Relaxed structures: amorphous SiO2/HfO2 with an oxide layer of 50% In and 50% Lu

Each slab has the added oxide between SiO2 below and HfO2 above. Learned potentials melted, quenched and relaxed it. DFT then relaxed only its middle, for up to 12 steps.

A slab (Hf24In4Lu4O108Si24), relaxed in r2SCAN:
164
Lattice="10.5 0 0 0 10.5 0 0 0 30" pbc="T T F"
O 2.996 5.014 5.461
O 5.246 6.572 5.801
O 5.366 3.873 5.862
Si 4.455 5.193 6.163
O 0.257 4.085 6.425
O 7.318 8.254 6.396
Si 1.819 4.564 6.528
O 7.016 1.911 6.6
O 10.146 8.079 6.75
Si 5.887 7.631 6.886
O 3.101 0.407 6.982
O 2.465 3.141 7.049
Si 5.922 2.995 7.122
O 4.772 8.794 7.139
O 1.563 6.036 7.192
Si 8.675 8.676 7.234
O 8.685 10.321 7.282
Si 8.118 1.306 7.634
Si 0.922 7.451 7.631
O 2.119 8.527 7.568
Si 3.167 1.871 7.73
O 9.255 2.443 7.745
Si 3.418 9.474 7.715
O 4.248 5.209 7.821
O 4.739 2.2 7.878
Si 10.026 3.853 7.878
O 6.521 4.073 8.213
O 9.201 5.213 8.279
O 6.17 6.789 8.259
Si 5.619 5.339 8.732
O 8.483 7.932 8.659
O 7.323 1.287 9.049
O 0.644 3.569 9.032
O 0.328 7.123 9.124
O 2.486 1.594 9.185
Si 9.276 6.598 9.178
O 3.622 9.763 9.317
Si 1.359 2.465 10.017
O 5.268 5.131 10.272
Si 7.463 0.976 10.63
O 8.844 6.319 10.711
O 0.422 1.402 10.791
O 6.326 10.343 10.819
O 2.009 8.665 10.936
Si 3.31 9.566 10.87
O 8.793 0.161 11.153
O 1.816 3.431 11.226
O 3.191 0.564 11.529
O 7.353 2.292 11.531
Si 4.659 4.493 11.608
O 4.537 2.883 11.707
O 0.693 5.896 11.806
O 4.503 8.864 11.776
Si 10.112 0.629 11.953
O 3.287 5.272 11.998
Si 9.558 6.047 12.146
Si 1.764 4.692 12.226
Si 5.78 9.759 12.211
Si 4.06 1.512 12.505
In 1.114 8.101 12.594
O 5.771 4.933 12.745
O 0.265 9.976 12.842
O 8.949 4.798 12.878
O 5.332 0.611 13.04
O 9.585 7.421 13.084
O 6.882 8.937 13.058
O 9.631 1.683 13.23
Lu 7.816 3.195 13.316
O 1.405 4.346 13.735
O 3.221 1.897 13.786
O 2.481 7.295 13.904
Si 5.446 5.107 14.319
Hf 8.253 8.568 14.359
O 3.862 4.679 14.629
Si 3.302 6.286 14.78
O 5 6.674 14.774
Si 9.682 1.307 14.857
O 6.593 4.221 14.95
Lu 2.321 3.036 15.108
O 9.163 10.298 15.195
O 7.715 6.982 15.333
O 8.505 2.297 15.439
O 0.597 1.635 15.57
O 6.909 9.285 15.889
O 2.643 6.26 16.251
Hf 6.133 7.522 16.514
In 7.518 0.469 16.814
O 6.176 1.996 16.889
O 3.004 2.079 16.936
O 4.378 8.584 16.907
Lu 7.219 3.817 16.984
O 5.851 5.531 17.24
Hf 2.579 7.871 17.345
O 1.075 9.257 17.276
In 1.49 0.828 17.352
Lu 4.596 1.994 18.364
O 8.695 4.321 18.548
O 6.386 7.78 18.5
O 8.685 10.312 18.47
O 1.217 7.009 18.664
O 3.668 4.014 18.813
O 3.435 10.462 18.752
O 9.215 7.299 18.919
O 3.766 7.254 18.971
Hf 10.272 9.017 19.014
O 6.07 0.415 19.053
O 6.164 3.517 19.086
O 0.901 3.784 19.068
Hf 5.054 5.416 19.102
Hf 5.034 9.14 19.25
O 0.756 0.592 19.285
Hf 10.316 5.47 19.267
Hf 7.699 0.164 20.313
Hf 2.387 3.897 20.342
Hf 7.724 3.91 20.315
In 7.644 7.376 20.342
Hf 2.327 0.147 20.431
O 6.488 5.63 20.459
Hf 2.349 7.188 20.49
O 1.184 8.877 20.481
O 3.271 2.008 20.714
O 6.408 9.076 20.737
O 8.419 2.03 20.755
O 1.168 5.598 20.814
O 9.062 9.204 20.809
O 9.059 5.406 20.883
O 3.719 5.528 20.88
O 3.697 9.032 20.89
O 2.485 0.298 22.538
O 7.736 0.298 22.527
O 2.487 3.777 22.537
O 7.737 3.775 22.529
O 2.499 7.287 22.533
O 7.75 7.287 22.524
O 5.014 0.288 22.733
O 10.266 0.289 22.734
O 5.016 3.782 22.733
O 10.267 3.782 22.735
O 5.025 7.286 22.721
O 10.277 7.285 22.724
Hf 3.898 2.036 23.024
Hf 9.15 2.034 23.017
Hf 3.91 5.535 23.015
Hf 9.163 5.533 23.011
Hf 3.91 9.036 23.017
Hf 9.163 9.036 23.009
Hf 1.24 0.286 24.125
Hf 6.493 0.287 24.116
Hf 1.242 3.782 24.124
Hf 6.493 3.782 24.117
Hf 1.248 7.284 24.118
Hf 6.5 7.285 24.109
O 0.092 2.034 24.547
O 2.536 2.037 24.506
O 5.345 2.036 24.546
O 7.787 2.036 24.497
O 0.103 5.538 24.542
O 2.544 5.534 24.488
O 5.355 5.54 24.537
O 7.795 5.534 24.479
O 0.102 9.032 24.54
O 2.544 9.037 24.489
O 5.356 9.033 24.539
O 7.795 9.038 24.478

A slab (Hf24In4Lu4O108Si24), relaxed in r2SCAN:
164
Lattice="10.5 0 0 0 10.5 0 0 0 29" pbc="T T F"
O 10.183 8.895 5.24
O 0.717 1.18 5.463
O 9.416 6.224 5.511
O 10.373 3.712 5.589
O 7.665 4.291 5.86
Si 0.645 10.102 5.935
O 4.187 0.811 5.958
O 5.076 3.48 6.003
Si 9.2 7.764 6.006
O 2.51 2.918 6.14
O 7.568 8.087 6.059
O 2.205 9.547 6.091
Si 9.216 4.729 6.165
Si 0.905 2.618 6.266
O 4.89 8.663 6.413
Si 3.995 2.358 6.532
Si 6.223 4.49 6.608
O 5.842 6.102 6.57
Si 3.746 9.859 6.631
Si 6.169 7.696 6.868
O 10.27 10.38 7.268
O 9.73 7.758 7.541
O 9.373 4.705 7.795
O 0.59 2.769 7.886
O 6.368 3.982 8.136
O 4.166 2.169 8.152
Si 9.988 9.17 8.282
O 3.679 10.112 8.251
O 6.127 0.39 8.433
O 6.428 7.874 8.492
Si 10.389 3.931 8.807
Si 4.596 0.791 8.914
O 0.977 9.071 8.902
O 8.571 9.499 8.959
Si 6.955 9.367 9.1
O 0.618 5.088 9.648
Si 6.292 4.462 9.73
O 9.626 2.984 9.905
O 6.81 5.966 10.197
O 4.784 4.409 10.374
Si 1.376 8.593 10.367
O 4.478 0.887 10.496
O 7.104 3.3 10.514
O 1.996 7.097 10.451
O 6.798 8.808 10.655
Si 1.288 5.725 10.996
O 2.43 9.633 11.014
Si 8.613 3.169 11.136
O 10.478 8.824 11.105
Si 6.806 7.26 11.232
O 2.368 4.578 11.379
Si 3.873 4.194 11.687
O 8.924 4.42 12.038
Si 4.564 1.233 12.054
O 5.396 7.242 12.098
O 8.522 1.875 12.203
O 3.983 2.708 12.285
O 0.486 6.096 12.348
O 7.953 6.99 12.363
Si 2.064 10.235 12.465
O 1.041 0.933 12.624
O 6.051 1.07 12.597
In 9.877 7.793 12.653
O 3.614 0.245 12.951
O 4.272 5.082 13.029
Si 7.281 1.861 13.278
Si 5.036 6.434 13.418
O 9.065 9.623 13.482
O 1.828 9.087 13.609
O 6.796 3.361 13.797
Lu 8.14 5.046 13.797
Lu 10.142 1.029 14.147
O 6.295 6.196 14.444
O 9.762 3.067 14.621
O 4.083 7.18 14.558
O 7.695 1.201 14.687
Si 8.65 9.113 14.939
O 9.53 7.654 14.978
In 3.179 9.805 15.005
O 1.926 3.753 15.297
O 7.137 8.74 15.309
In 2.998 5.53 15.42
O 0.944 6.065 15.571
O 1.629 0.684 15.724
O 4.673 0.958 15.679
Lu 6.229 2.55 15.86
Hf 0.063 4.149 15.951
O 4.547 4.168 15.997
O 8.71 5.103 15.974
Hf 5.774 7.546 15.98
O 9.419 10.052 16.008
Si 0.19 7.385 16.128
Lu 3.079 2.293 16.274
O 1.217 8.579 16.42
O 4.484 9.015 16.437
O 3.629 6.391 17.415
O 9.924 6.929 17.518
O 6.887 1.298 17.555
O 6.563 6.602 17.585
Hf 1.099 10.315 17.597
O 10.267 1.434 17.658
O 6.682 4.022 17.674
Hf 5.089 0.065 17.77
In 8.486 0.08 17.808
O 4.802 2.325 17.759
O 3.003 0.602 17.961
O 10.19 4.114 17.951
Hf 4.66 4.649 18.034
Hf 8.363 5.225 17.996
O 6.846 9.287 18.121
O 2.773 3.689 18.159
O 9.943 9.494 18.734
O 1.748 8.808 18.97
O 4.665 8.821 19.12
Hf 3.179 7.448 19.178
Hf 10.04 2.538 19.311
Hf 6.619 2.565 19.283
Hf 6.43 7.743 19.31
Hf 10.438 7.702 19.34
Hf 3.337 2.203 19.36
O 8.317 3.797 19.525
O 8.42 6.692 19.624
O 8.435 1.251 19.747
O 4.946 6.309 19.724
O 5.083 0.977 19.78
O 1.374 1.523 19.781
O 4.947 3.66 19.805
O 1.464 6.392 19.791
O 3.194 2.343 21.424
O 6.693 2.34 21.425
O 10.2 2.345 21.426
O 3.192 7.593 21.423
O 6.697 7.589 21.42
O 10.204 7.595 21.424
O 3.191 5.065 21.621
O 6.693 5.063 21.617
O 10.194 5.066 21.617
O 3.195 10.316 21.624
O 6.694 10.313 21.618
O 10.196 10.316 21.623
Hf 1.445 0.931 21.91
Hf 4.944 0.929 21.909
Hf 8.444 0.927 21.91
Hf 1.443 6.182 21.907
Hf 4.941 6.177 21.903
Hf 8.443 6.178 21.905
Hf 3.19 3.592 23.009
Hf 6.691 3.591 23.009
Hf 10.194 3.595 23.01
Hf 3.195 8.841 23.009
Hf 6.694 8.839 23.007
Hf 10.197 8.844 23.011
O 1.444 2.301 23.383
O 4.942 2.296 23.382
O 8.44 2.296 23.381
O 1.44 4.743 23.436
O 4.942 4.737 23.431
O 8.442 4.739 23.432
O 1.444 7.549 23.383
O 4.945 7.544 23.376
O 8.445 7.546 23.376
O 1.446 9.991 23.439
O 4.946 9.986 23.434
O 8.442 9.988 23.435

A slab (Hf24In4Lu4O108Si24), relaxed in r2SCAN:
164
Lattice="10.5 0 0 0 10.5 0 0 0 29" pbc="T T F"
O 1.71 0.561 5.146
O 2.025 3.406 5.274
O 2.77 6.049 5.536
O 9.518 6.581 5.526
O 8.828 3.955 5.585
O 4.935 7.755 5.649
O 10.242 9.147 5.62
O 2.35 8.626 5.654
Si 1.447 2 5.867
O 10.325 1.927 5.99
Si 1.227 9.735 5.99
O 7.623 1.511 6.095
Si 3.375 7.465 6.105
O 7.717 8.217 6.201
Si 2.111 4.739 6.25
Si 9.323 7.994 6.309
Si 8.882 2.516 6.362
Si 9.522 5.212 6.369
Si 6.15 8.318 6.621
O 0.576 4.932 6.748
O 5.924 9.937 6.713
Si 6.875 0.625 7.261
O 2.175 1.933 7.325
O 3.033 4.495 7.546
O 1.116 10.161 7.579
O 8.635 5.38 7.736
O 3.365 7.484 7.73
O 9.944 7.774 7.815
O 8.842 2.826 7.96
O 5.944 7.46 8.001
O 8.086 10.448 8.106
O 5.98 1.523 8.253
Si 1.67 0.915 8.477
Si 8.258 4.146 8.712
Si 4.543 7.228 8.819
O 6.67 3.954 8.935
Si 3.333 4.505 9.115
O 2.908 0.275 9.415
Si 5.719 2.682 9.38
O 4.169 3.166 9.396
Si 10.36 8.016 9.4
O 4.3 5.772 9.47
Si 8.205 10.175 9.699
O 0.704 0.972 9.784
O 1.168 8.834 9.928
O 1.949 4.581 9.977
O 4.484 8.33 9.979
O 9.101 8.867 9.994
O 8.96 4.412 10.125
O 0.154 6.567 10.103
O 6.699 9.844 10.249
O 8.665 1.04 10.431
Si 1.724 10.266 10.451
O 6.012 2.241 10.891
Si 5.732 8.727 10.906
Si 1.155 5.618 10.977
O 6.567 7.398 11.267
Si 9.029 4.491 11.722
O 2.229 6.333 11.902
Si 8.931 1.49 11.976
O 1.977 10.35 12.035
O 0.146 4.764 12.062
O 5.098 9.482 12.189
In 5.95 0.906 12.33
O 8.547 3.056 12.268
O 8.252 5.725 12.405
O 10.449 1.369 12.458
Si 6.871 6.556 12.642
O 7.937 0.526 12.819
O 5.702 5.503 12.907
Si 0.74 0.078 13.127
In 3.703 5.663 13.091
O 10.255 9.316 13.091
O 7.015 7.767 13.782
O 2.878 3.964 14.003
O 5.658 0.48 14.338
Lu 5.16 8.842 14.286
Lu 8.598 9.304 14.296
O 3.871 7.247 14.366
In 0.663 4.579 14.515
O 1.121 0.54 14.609
O 9.757 3.292 15.255
O 1.579 6.232 15.34
Si 3.385 3.57 15.545
O 9.454 5.779 15.549
O 8.271 0.616 15.585
O 4.548 2.492 15.861
O 9.587 8.584 15.94
Hf 6.432 1.371 15.957
Lu 10.268 1.381 15.976
O 1.917 3.294 16.233
O 4.106 4.955 16.157
O 7.107 3.203 16.318
Hf 3.398 6.995 16.327
O 4.688 8.82 16.345
Hf 0.165 7.154 16.543
O 1.933 8.411 16.704
Hf 8.731 4.372 16.793
In 5.441 3.994 17.606
O 6.135 0.445 17.723
O 7.082 5.464 17.761
O 0.22 0.45 17.858
O 2.333 6.072 17.904
O 9.784 2.917 17.998
O 10.145 5.535 17.965
O 3.209 0.317 18.098
O 4.704 7.036 18.101
Lu 1.492 4.11 18.167
Hf 4.853 9.28 18.28
Hf 1.594 9.563 18.316
O 3.634 3.316 18.652
O 0.122 8.111 18.667
O 6.501 2.97 19.099
O 6.477 8.549 19.213
Hf 6.567 6.591 19.378
O 3.128 8.559 19.369
Hf 10.273 1.538 19.493
Hf 6.677 1.193 19.602
Hf 3.132 1.648 19.624
Hf 3.273 6.604 19.594
Hf 10.197 6.542 19.706
O 1.376 2.728 19.756
O 1.404 0.24 20.125
O 4.866 0.431 20.125
O 8.531 0.617 20.071
O 8.374 5.907 20.133
O 1.436 5.622 20.168
O 4.967 5.621 20.167
O 3.18 1.585 21.795
O 6.68 1.592 21.8
O 10.174 1.589 21.789
O 3.188 6.833 21.79
O 6.695 6.84 21.794
O 10.179 6.835 21.785
O 3.185 4.306 21.991
O 6.684 4.313 21.997
O 10.184 4.307 21.986
O 3.187 9.558 21.982
O 6.685 9.562 21.989
O 10.181 9.561 21.979
Hf 1.432 0.173 22.268
Hf 4.935 0.176 22.28
Hf 8.433 0.18 22.274
Hf 1.434 5.42 22.272
Hf 4.935 5.424 22.279
Hf 8.437 5.428 22.276
Hf 3.18 2.835 23.382
Hf 6.682 2.842 23.387
Hf 10.18 2.836 23.378
Hf 3.186 8.087 23.373
Hf 6.69 8.09 23.379
Hf 10.185 8.089 23.369
O 1.425 1.539 23.743
O 1.434 6.792 23.738
O 4.94 6.793 23.749
O 4.928 1.542 23.756
O 8.433 1.547 23.752
O 1.432 3.983 23.806
O 4.929 3.986 23.811
O 8.434 3.99 23.807
O 8.444 6.796 23.751
O 1.436 9.233 23.793
O 4.935 9.233 23.803
O 8.438 9.24 23.8

A slab (Hf24In4Lu4O108Si24), relaxed in r2SCAN:
164
Lattice="10.5 0 0 0 10.5 0 0 0 29" pbc="T T F"
O 8.546 9.016 5.107
O 9.991 1.163 5.304
O 8.214 6.169 5.337
O 1.482 3.083 5.733
O 9.409 3.753 5.75
O 6.736 4.058 5.933
Si 7.879 7.685 5.871
Si 9.007 10.452 5.859
O 2.165 5.665 6.016
O 6.249 7.796 6.026
O 7.59 0.715 6.076
Si 10.462 2.546 6.093
Si 8.198 4.75 6.18
O 3.49 7.952 6.32
O 4.088 3.887 6.353
Si 2.477 4.132 6.501
O 5.176 10.099 6.542
Si 4.969 8.501 6.764
Si 2.273 7.023 6.914
Si 5.566 3.624 6.981
O 0.841 7.789 6.963
Si 6.334 0.602 7.094
O 9.816 9.944 7.184
O 5.664 2.043 7.294
O 8.616 7.689 7.308
O 10.492 2.224 7.676
Si 10.016 8.405 7.685
O 8.33 4.993 7.797
O 2.137 4.033 8.085
O 5.89 4.426 8.38
O 2.608 6.528 8.439
O 4.992 8.235 8.353
O 6.987 0.029 8.459
Si 7.31 4.896 9.061
Si 0.067 1.781 9.203
Si 2.093 5.215 9.196
O 10.278 8.338 9.236
O 9.239 0.931 9.444
O 1.369 0.887 9.597
O 2.663 9.056 9.672
Si 7.841 0.247 9.798
Si 4.239 8.587 9.765
O 0.022 3.143 10.027
O 7.658 3.592 10.018
O 0.707 5.517 9.988
O 7.529 6.146 10.089
O 3.139 4.929 10.357
O 4.961 9.908 10.393
O 8.28 9.41 10.61
Si 1.843 10.168 10.567
Si 9.768 8.733 10.703
O 7.008 1.208 10.774
O 4.363 7.304 10.794
Si 0.117 4.396 11.014
Si 7.71 2.584 11.292
O 0.504 9.593 11.309
Si 3.97 5.845 11.393
O 4.549 2.005 11.459
O 5.213 4.8 11.552
Si 8.283 6.352 11.573
O 9.528 7.413 11.553
Si 4.508 0.351 11.673
O 9.25 4.966 11.743
O 2.862 0.133 11.751
O 9.089 2.169 11.938
Si 5.14 3.311 12.204
O 1.148 3.877 12.195
O 6.713 3.063 12.527
O 7.281 6.898 12.701
O 3.163 5.928 12.815
O 5.311 10.287 12.929
In 10.051 2.852 13.538
O 4.436 3.5 13.666
Lu 6.46 8.713 13.738
Hf 2.412 4.339 13.809
O 10.374 1.062 14.501
O 8.376 3.57 14.639
O 0.603 4.376 14.612
In 6.318 3.674 14.927
O 5.114 8.431 15.335
O 2.581 2.628 15.41
O 7.455 9.563 15.429
Lu 1.585 0.567 15.648
O 3.067 5.143 15.676
Lu 8.653 0.994 15.903
O 6.553 1.942 15.984
In 9.508 4.583 15.986
O 6.128 5.41 15.964
Lu 3.365 7.393 16.021
O 1.983 9.02 15.989
Si 3.106 3.706 16.503
O 9.784 2.714 16.856
O 10.187 6.211 16.861
Hf 6.182 9.077 16.972
O 10.443 0.36 17.13
O 4.475 3.402 17.303
O 4.968 0.102 17.713
O 4.774 7.399 17.656
O 7.509 0.351 17.779
O 2.067 3.841 17.79
O 7.316 7.448 17.785
O 2.25 0.736 17.881
Hf 6.018 1.903 17.944
Hf 6.17 5.72 17.892
O 2.191 7.212 17.939
O 7.14 3.807 18.003
In 0.995 9.134 17.96
Hf 0.615 2.11 18.306
Hf 0.798 5.702 18.427
O 10.271 4.044 18.946
O 9.647 9.109 18.965
O 4.662 5.423 19.293
Hf 3.567 0.204 19.418
Hf 8.503 0.166 19.513
O 4.582 2.047 19.514
Hf 8.445 3.642 19.539
Hf 3.43 3.737 19.537
Hf 3.587 7.34 19.48
Hf 8.471 7.474 19.505
O 9.737 1.743 19.644
O 10.212 6.656 19.623
O 7.5 5.579 19.822
O 4.563 9.013 19.752
O 2.061 9.137 19.826
O 7.217 1.976 19.88
O 1.991 2.255 19.973
O 2.209 5.496 19.995
O 7.322 9.093 20.058
O 3.222 0.317 21.614
O 8.474 0.319 21.623
O 3.221 3.821 21.616
O 8.471 3.822 21.623
O 3.223 7.319 21.614
O 8.474 7.318 21.621
O 0.695 0.324 21.814
O 5.947 0.326 21.813
O 0.693 3.824 21.811
O 5.946 3.825 21.814
O 0.696 7.323 21.813
O 5.947 7.325 21.816
Hf 1.809 2.075 22.098
Hf 7.061 2.075 22.105
Hf 1.81 5.574 22.099
Hf 7.061 5.575 22.108
Hf 1.811 9.074 22.099
Hf 7.062 9.075 22.107
Hf 4.474 0.323 23.199
Hf 9.726 0.323 23.206
Hf 4.474 3.824 23.2
Hf 9.726 3.823 23.205
Hf 4.474 7.324 23.201
Hf 9.726 7.323 23.205
O 0.372 2.075 23.627
O 3.179 2.072 23.569
O 5.62 2.074 23.627
O 8.431 2.075 23.578
O 0.374 5.573 23.625
O 3.181 5.575 23.57
O 5.621 5.573 23.628
O 8.431 5.575 23.581
O 0.373 9.075 23.626
O 3.181 9.072 23.572
O 5.621 9.076 23.627
O 8.432 9.071 23.58

A slab (Hf24In4Lu4O108Si24), relaxed in r2SCAN:
164
Lattice="10.5 0 0 0 10.5 0 0 0 29" pbc="T T F"
O 1.194 2.421 5.153
O 9.444 0.815 5.512
O 1.853 4.984 5.535
O 3.773 2.955 5.578
O 1.628 7.661 5.631
O 5.391 8.342 5.787
O 7.312 9.922 5.811
O 5.031 0.62 5.927
Si 2.246 3.444 5.871
O 3.962 6.274 5.857
O 1.341 10.381 5.932
Si 0.433 1.247 5.975
O 9.752 8.802 6.101
Si 2.404 6.354 6.226
O 6.418 5.698 6.358
Si 0.856 8.887 6.369
Si 5.823 9.786 6.4
Si 8.786 10.09 6.364
Si 4.861 2.137 6.485
O 6.269 3.005 6.497
Si 5.295 6.881 6.5
Si 6.443 4.4 7.35
O 0.125 1.775 7.478
O 2.088 3.343 7.47
O 2.34 6.485 7.855
O 4.353 1.982 8.036
O 1.108 8.76 7.967
O 5.719 9.681 8.029
O 8.699 10.322 7.98
O 5.27 7.155 8.102
O 5.158 4.375 8.345
O 7.704 4.504 8.381
Si 0.986 2.712 8.458
O 9.504 6.348 8.675
Si 1.553 7.498 8.868
Si 5.941 8.342 8.958
Si 4.962 2.995 9.136
O 0.121 3.906 9.105
Si 9.194 4.837 9.07
O 7.54 8.337 9.313
Si 8.275 9.827 9.431
O 2.928 8.115 9.516
O 6.403 2.454 9.58
O 1.647 1.873 9.688
O 3.547 0.034 10.247
O 0.828 7.079 10.263
O 9.596 9.39 10.253
O 7.425 0.299 10.37
O 5.266 8.538 10.411
O 4.101 3.234 10.482
Si 3.704 8.939 10.598
O 8.941 4.909 10.698
Lu 9.167 7.061 10.742
Si 2.28 0.883 10.772
Si 7.021 1.788 10.911
O 1.217 10.352 11.359
O 8.19 2.624 11.547
Si 10.224 9.856 11.711
O 5.712 1.689 11.948
Si 4.337 2.535 11.919
O 2.959 1.634 12.104
O 3.152 8.604 12.081
In 1.454 7.041 12.317
O 9.459 0.512 12.419
O 7.572 7.371 12.384
Hf 9.453 3.908 12.519
O 10.19 8.435 12.491
O 2.754 5.565 12.677
O 5.412 5.876 12.695
O 10.131 6 12.73
O 0.636 3.137 13.206
O 4.173 3.529 13.185
Si 6.264 7.121 13.304
Si 4.104 5.193 13.381
O 5.229 8.273 13.847
O 8.288 4.856 13.864
Hf 8.953 7.253 14.086
Hf 3.328 9.056 14.116
In 2.154 2.3 14.199
O 8.52 2.447 14.245
In 8.772 0.432 14.303
O 1.719 7.91 14.272
O 8.274 9.016 14.56
O 2.821 0.367 14.771
O 6.97 6.762 14.772
Si 7.777 3.714 14.907
O 6.183 3.483 15.004
O 4.207 5.473 14.996
O 10.243 0.264 15.705
O 3.231 2.723 15.958
O 3.596 8.452 15.995
O 9.754 7.222 16.093
Lu 5.394 7.352 16.136
Hf 4.811 3.933 16.286
O 8.327 4.111 16.364
Lu 1.574 7.568 16.376
Lu 2.889 0.556 17.084
Si 9.876 0.607 17.21
O 5.577 5.563 17.331
O 8.585 1.526 17.504
O 2.329 5.975 17.514
O 6.732 8.454 17.506
O 1.682 9.286 17.645
O 0.736 1.437 17.68
O 5.944 2.806 17.705
Hf 8.633 7.736 17.671
Hf 8.047 3.324 18.097
O 9.584 9.725 18.132
O 4.457 10.279 18.243
O 8.17 5.809 18.42
O 3.189 2.186 18.772
O 9.874 3.518 19.031
O 10.064 7.46 19.067
O 4.62 7.305 19.2
Hf 6.187 5.877 19.286
Hf 3.062 5.976 19.282
Hf 5.758 9.3 19.263
Hf 1.223 2.418 19.353
Hf 0.751 9.152 19.356
Hf 5.092 2.439 19.454
O 4.476 4.48 19.511
In 10.059 5.484 19.622
O 6.451 0.661 19.862
O 6.97 3.947 19.859
O 1.694 4.376 19.909
O 7.072 7.659 19.948
O 1.466 0.507 19.978
O 1.913 7.577 19.965
O 0.414 2.36 21.542
O 5.664 2.359 21.544
O 0.413 5.862 21.541
O 5.663 5.861 21.542
O 0.413 9.362 21.54
O 5.663 9.359 21.541
O 2.942 2.353 21.738
O 8.191 2.354 21.739
O 2.941 5.851 21.738
O 8.192 5.852 21.74
O 2.941 9.353 21.738
O 8.191 9.353 21.737
Hf 1.828 0.603 22.027
Hf 7.078 0.602 22.026
Hf 1.829 4.103 22.026
Hf 7.079 4.104 22.027
Hf 1.829 7.603 22.024
Hf 7.079 7.603 22.026
Hf 4.414 2.352 23.128
Hf 9.665 2.353 23.128
Hf 4.414 5.852 23.127
Hf 9.665 5.853 23.126
Hf 4.415 9.351 23.126
Hf 9.665 9.353 23.127
O 0.46 0.608 23.5
O 5.71 0.604 23.498
O 0.46 4.108 23.496
O 5.709 4.107 23.499
O 0.46 7.608 23.497
O 5.71 7.607 23.499
O 3.269 0.602 23.552
O 8.519 0.603 23.55
O 3.268 4.101 23.552
O 8.519 4.103 23.555
O 3.269 7.601 23.55
O 8.52 7.603 23.552

A slab (Hf24In4Lu4O108Si24), relaxed in r2SCAN:
164
Lattice="10.5 0 0 0 10.5 0 0 0 29" pbc="T T F"
O 4.05 3.231 5.185
O 6.595 4.036 5.258
O 1.349 4.02 5.438
O 7.47 6.649 5.448
O 6.12 1.372 5.595
O 5.039 7.69 5.603
O 3.249 5.728 5.668
Si 5.555 2.891 5.77
O 6.96 9.418 5.805
Si 2.902 4.169 5.918
O 9.084 4.483 5.856
Si 7.578 5.099 6.022
Si 6.583 7.89 6.085
O 8.576 0.774 6.276
Si 0.034 3.964 6.422
Si 3.808 7.034 6.432
Si 7.029 0.372 6.531
O 2.605 8.134 6.542
O 0.008 2.388 6.81
O 0.534 10.145 6.774
Si 9.966 0.881 7.086
O 5.448 2.96 7.376
Si 1.488 8.949 7.428
O 2.979 3.756 7.509
O 0.316 5.029 7.614
O 6.995 5.216 7.557
O 6.71 7.757 7.709
O 4.504 6.445 7.806
O 0.514 7.755 7.984
O 6.599 0.377 8.155
Si 4.164 3.02 8.333
Si 6.077 6.374 8.276
O 2.411 9.719 8.513
O 9.461 0.794 8.616
Si 0.559 6.25 8.624
O 3.743 1.508 8.742
Si 5.228 0.622 9.092
O 9.652 6.352 9.416
O 1.819 5.932 9.6
O 4.694 9.666 9.563
O 4.603 3.77 9.725
O 6.231 6.429 9.885
Si 3.097 9.562 9.981
Si 9.205 0.446 10.174
O 5.826 1.519 10.273
O 7.121 3.702 10.505
O 2.725 8.108 10.633
O 7.829 10.139 10.603
Si 5.621 3.045 10.802
O 10.434 10.241 10.897
Si 9.674 6.04 10.979
Si 1.996 6.729 11.013
O 9.067 1.871 11.081
O 9.728 4.41 11.064
O 2.889 0.098 11.196
Si 8.491 3.391 11.279
Si 6.735 6.705 11.39
O 8.337 6.592 11.63
O 0.472 6.787 11.616
O 6.498 8.252 11.97
Si 7.226 9.734 12.071
O 2.85 6.062 12.219
O 5.167 2.977 12.327
O 6.024 5.865 12.528
O 5.963 0.084 12.676
O 8.084 3.595 12.838
Lu 10.37 0.432 12.857
In 3.774 10.117 12.952
O 8.448 9.73 13.16
O 3.926 8.11 13.581
Si 3.017 6.746 13.687
O 10.4 2.537 13.788
O 1.816 10.49 13.847
In 5.845 1.878 13.925
Si 8.819 2.85 14.043
Lu 5.846 7.118 14.146
O 7.938 1.547 14.328
O 1.566 6.968 14.344
O 4.053 5.914 14.65
O 4.425 0.365 14.812
O 10.217 0.217 15.13
O 8.905 3.882 15.283
Si 1.291 0.125 15.38
O 5.194 3.142 15.433
Lu 8.299 9.946 15.463
O 9.395 8.087 15.649
Lu 0.61 3.522 15.727
O 6.401 8.661 15.763
O 6.441 5.791 15.875
Hf 0.577 7.312 15.988
O 1.701 1.54 16.143
Hf 4.417 4.615 16.217
O 2.293 4.666 16.211
O 1.617 9.303 16.309
O 6.631 0.896 16.391
Hf 5.11 10.075 16.479
O 10.245 5.521 16.621
Hf 8.186 5.115 16.716
O 4.28 8.333 17.404
O 1.939 6.998 17.637
In 6.003 7.235 17.596
O 8.828 0.14 17.743
O 3.579 0.282 17.824
O 8.047 3.477 17.843
O 3.498 3.416 17.902
O 8.013 6.796 17.95
Hf 2.183 1.795 18.146
O 0.703 3.235 18.097
O 5.269 5.21 18.146
Hf 7.325 1.457 18.162
Hf 1.839 5.124 18.303
Hf 2.27 8.903 18.297
O 6.13 10.17 18.572
O 1.129 0.288 18.875
O 0.259 8.439 18.933
O 5.76 2.117 19.354
O 0.231 5.509 19.372
In 9.504 3.687 19.513
Hf 4.61 3.819 19.523
Hf 9.749 10.269 19.455
Hf 9.318 7.02 19.552
Hf 4.608 0.27 19.654
O 8.691 1.686 19.884
O 3.037 5.078 19.931
O 3.239 1.9 19.983
O 3.299 9.142 19.975
O 8.284 5.319 20.107
O 8.454 8.821 20.059
O 4.431 0.095 21.678
O 9.68 0.096 21.671
O 4.428 3.592 21.679
O 9.678 3.593 21.673
O 4.426 7.09 21.672
O 9.675 7.091 21.667
O 1.901 0.095 21.872
O 7.148 0.091 21.869
O 1.898 3.593 21.872
O 7.147 3.59 21.871
O 1.895 7.093 21.861
O 7.146 7.092 21.861
Hf 8.262 8.841 22.148
Hf 3.015 1.844 22.163
Hf 8.264 1.842 22.156
Hf 3.012 5.344 22.156
Hf 8.262 5.342 22.15
Hf 3.012 8.842 22.154
Hf 0.425 0.091 23.259
Hf 5.676 0.089 23.263
Hf 0.423 3.592 23.261
Hf 5.676 3.591 23.264
Hf 0.423 7.092 23.253
Hf 5.675 7.09 23.256
O 4.378 1.845 23.642
O 9.626 1.844 23.633
O 4.376 5.345 23.634
O 9.625 5.347 23.629
O 4.378 8.84 23.628
O 9.627 8.843 23.624
O 1.569 1.843 23.686
O 6.821 1.839 23.682
O 1.568 5.345 23.68
O 6.82 5.343 23.678
O 1.57 8.839 23.678
O 6.821 8.838 23.678
